Relaxed structures from a DFT study of rock-salt MgO with 2 Be for Mg in 16 formula units; one quasi-random cell, (111) film clamped to the lattice of VN

They can include metastable forms, forms that only their symmetry keeps from distorting, and reference structures, such as a clean host or a free molecule. Many lattices were held, and may come from another functional. Learned potentials proposed many of the starting structures, and made any amorphous part.

A crystal, started in the rock salt structure (2 Be, 14 Mg and 16 O atoms), loosely relaxed in PBEsol while clamped as a (111) film:
32
Lattice="4.1927 4.1737 4.2395 4.1152 4.1297 -4.0248 -4.1247 4.0499 -4.1548" pbc="T T T"
Mg -0.071 6.178 -6.144
O 2.051 6.329 -6.086
Be 2.31 7.978 -5.82
O 2.078 8.211 -4.18
O -2.048 4.208 -4.119
O -0.154 6.122 -4.053
Mg 4.134 4.178 -3.999
Mg 2.06 6.158 -4.028
O 4.111 6.194 -4.014
Be -1.809 5.779 -3.735
O -2.016 6.124 -2.157
Mg 0.046 2.038 -2.029
O -0.124 4.093 -2.018
Mg 2.061 4.089 -1.959
O 4.095 4.142 -1.97
Mg 0.027 6.178 -1.988
O 2.059 6.218 -1.999
Mg 4.175 6.162 -1.991
Mg 2.108 8.291 -1.969
O 4.166 8.276 -1.937
O 0.046 6.202 0.037
Mg 0.094 4.086 0.053
O 2.083 4.239 0.072
Mg 4.101 4.163 0.05
O 4.163 6.23 0.089
Mg 6.224 6.234 0.087
Mg 2.107 6.267 0.093
Mg 4.179 8.244 0.128
O 6.211 8.313 0.137
Mg 2.11 4.169 2.083
O 4.168 4.182 2.142
O 6.228 6.246 2.107

A crystal, started in the rock salt structure (BeMg7O8), loosely relaxed in PBEsol while clamped as a (111) film:
{"group": "P-1", "cell": {"a": 7.089, "b": 7.103, "c": 7.109, "alpha": 108.97, "beta": 108.71, "gamma": 108.58}, "sites": [["Be", "2i", 0.4186, 0.2993, 0.5492], ["Mg", "2i", 0.0105, 0.3792, 0.1311], ["Mg", "2i", 0.0117, 0.881, 0.6288], ["Mg", "2i", 0.2465, 0.8613, 0.3657], ["Mg", "2i", 0.2515, 0.1301, 0.1218], ["Mg", "2i", 0.2569, 0.618, 0.624], ["Mg", "2i", 0.2593, 0.3855, 0.884], ["Mg", "2i", 0.4929, 0.8689, 0.1233], ["O", "2i", 0.0038, 0.1272, 0.8757], ["O", "2i", 0.0049, 0.6262, 0.3784], ["O", "2i", 0.2456, 0.6263, 0.1204], ["O", "2i", 0.2529, 0.8774, 0.8724], ["O", "2i", 0.2546, 0.3602, 0.3875], ["O", "2i", 0.2602, 0.1315, 0.6178], ["O", "2i", 0.4939, 0.1389, 0.3901], ["O", "2i", 0.4997, 0.372, 0.1221]]}

A crystal, started in the rock salt structure (2 Be, 14 Mg and 16 O atoms), relaxed in PBEsol while clamped as a (111) film:
32
Lattice="4.1988 4.2042 4.2079 4.1172 4.1399 -4.0353 -4.1268 4.0397 -4.1443" pbc="T T T"
Mg -0.083 6.137 -6.132
O 2.014 6.335 -6.082
O 0.132 8.202 -6.094
Be 1.805 7.977 -5.852
O 2.042 8.236 -4.2
Mg 0.003 4.089 -4.052
O -2.048 4.217 -4.076
O 2.059 4.162 -4.094
O -0.153 6.147 -4.047
Mg 2.077 6.188 -4.025
O 4.114 6.222 -4.012
Be -1.792 5.791 -3.709
Mg 0.037 2.118 -2.011
O 0.052 4.14 -2.022
Mg 2.084 4.114 -1.956
Mg 0.045 6.17 -1.982
Mg 4.187 6.244 -1.996
O 2.102 6.256 -1.998
Mg 2.113 8.33 -1.974
O 4.173 8.312 -1.954
Mg 0.024 0.068 0.001
Mg 0.087 4.111 -0.001
O 0.055 6.239 0.039
Mg 4.095 4.207 0.107
O 2.109 4.278 0.068
Mg 2.117 6.301 0.083
O 4.173 6.276 0.08
Mg 6.237 6.275 0.063
O 2.113 2.122 1.996
Mg 2.114 4.205 2.078
O 4.182 4.234 2.14
O 6.258 6.293 2.085

A crystal, started in the rock salt structure (2 Be, 14 Mg and 16 O atoms), relaxed in r2SCAN+rVV10 while clamped as a (111) film:
32
Lattice="4.1808 4.166 4.1711 4.1264 4.1422 -4.0756 -4.135 4.0801 -4.1467" pbc="T T T"
O 2.005 6.36 -6.12
O 0.123 8.231 -6.132
Be 1.749 7.954 -5.844
O 2.022 8.247 -4.244
Mg 0.016 4.103 -4.079
O -2.047 4.248 -4.115
O 2.067 4.173 -4.131
O -0.155 6.164 -4.071
Mg 2.075 6.191 -4.058
O 4.09 6.229 -4.066
Be -1.759 5.774 -3.692
Mg 4.183 6.245 -2.052
Mg 0.046 2.133 -2.021
Mg 2.085 4.118 -1.987
O 0.07 4.154 -2.048
Mg 0.043 6.184 -2.005
O 2.095 6.264 -2.038
Mg 2.097 8.338 -2.029
O 4.164 8.308 -2.021
Mg 4.087 10.329 -2.001
Mg 0.027 0.075 -0.006
Mg 0.08 4.114 -0.029
O 2.099 4.292 0.037
O 0.035 6.246 0.006
Mg 2.103 6.304 0.042
O 4.163 6.261 0.026
Mg 6.232 6.252 -0.004
Mg 4.074 4.195 0.079
O 2.11 2.117 1.974
Mg 2.099 4.19 2.043
O 6.247 6.259 2.007
O 4.17 4.211 2.101

A crystal, started in the rock salt structure (2 Be, 14 Mg and 16 O atoms), relaxed in LDA while clamped as a (111) film:
32
Lattice="4.1466 4.1499 4.154 4.0772 4.1013 -4.0155 -4.0874 4.0203 -4.1061" pbc="T T T"
Mg -0.079 6.096 -6.089
O 0.13 8.14 -6.054
O 1.995 6.284 -6.043
Be 1.794 7.916 -5.816
O 2.019 8.166 -4.175
O 2.039 4.127 -4.067
Mg 0.001 4.061 -4.026
O -2.029 4.188 -4.049
O -0.152 6.101 -4.022
Mg 2.051 6.135 -4.005
O 4.074 6.165 -3.996
Be -1.786 5.754 -3.691
Mg 0.036 2.1 -1.998
O 0.041 4.106 -2.013
Mg 2.061 4.078 -1.952
Mg 0.036 6.118 -1.977
O 2.075 6.197 -1.995
Mg 4.14 6.183 -1.997
O 4.123 8.232 -1.96
Mg 2.083 8.253 -1.978
Mg 0.025 0.066 0.002
Mg 0.077 4.077 -0.008
O 0.045 6.182 0.028
Mg 6.168 6.206 0.038
O 2.081 4.234 0.055
Mg 4.05 4.159 0.09
Mg 2.088 6.241 0.066
O 4.124 6.209 0.059
O 2.086 2.094 1.97
Mg 2.085 4.16 2.047
O 6.186 6.221 2.044
O 4.132 4.181 2.105
